Relaxed crystal structures

Mo3Al2N (P4132), relaxed in r2SCAN:
{"group": "P4_132", "cell": {"a": 6.818}, "sites": [["Mo", "12d", 0.125, 0.2018, 0.4518], ["Al", "8c", 0.0678, 0.0678, 0.0678], ["N", "4a", 0.375, 0.375, 0.375]]}

Mo2N (I41/amd), no spin, relaxed in r2SCAN:
{"group": "I4_1/amd", "origin": 1, "cell": {"a": 4.256, "c": 7.922}, "sites": [["Mo", "8e", 0, 0, 0.2636], ["N", "4a", 0, 0, 0]]}
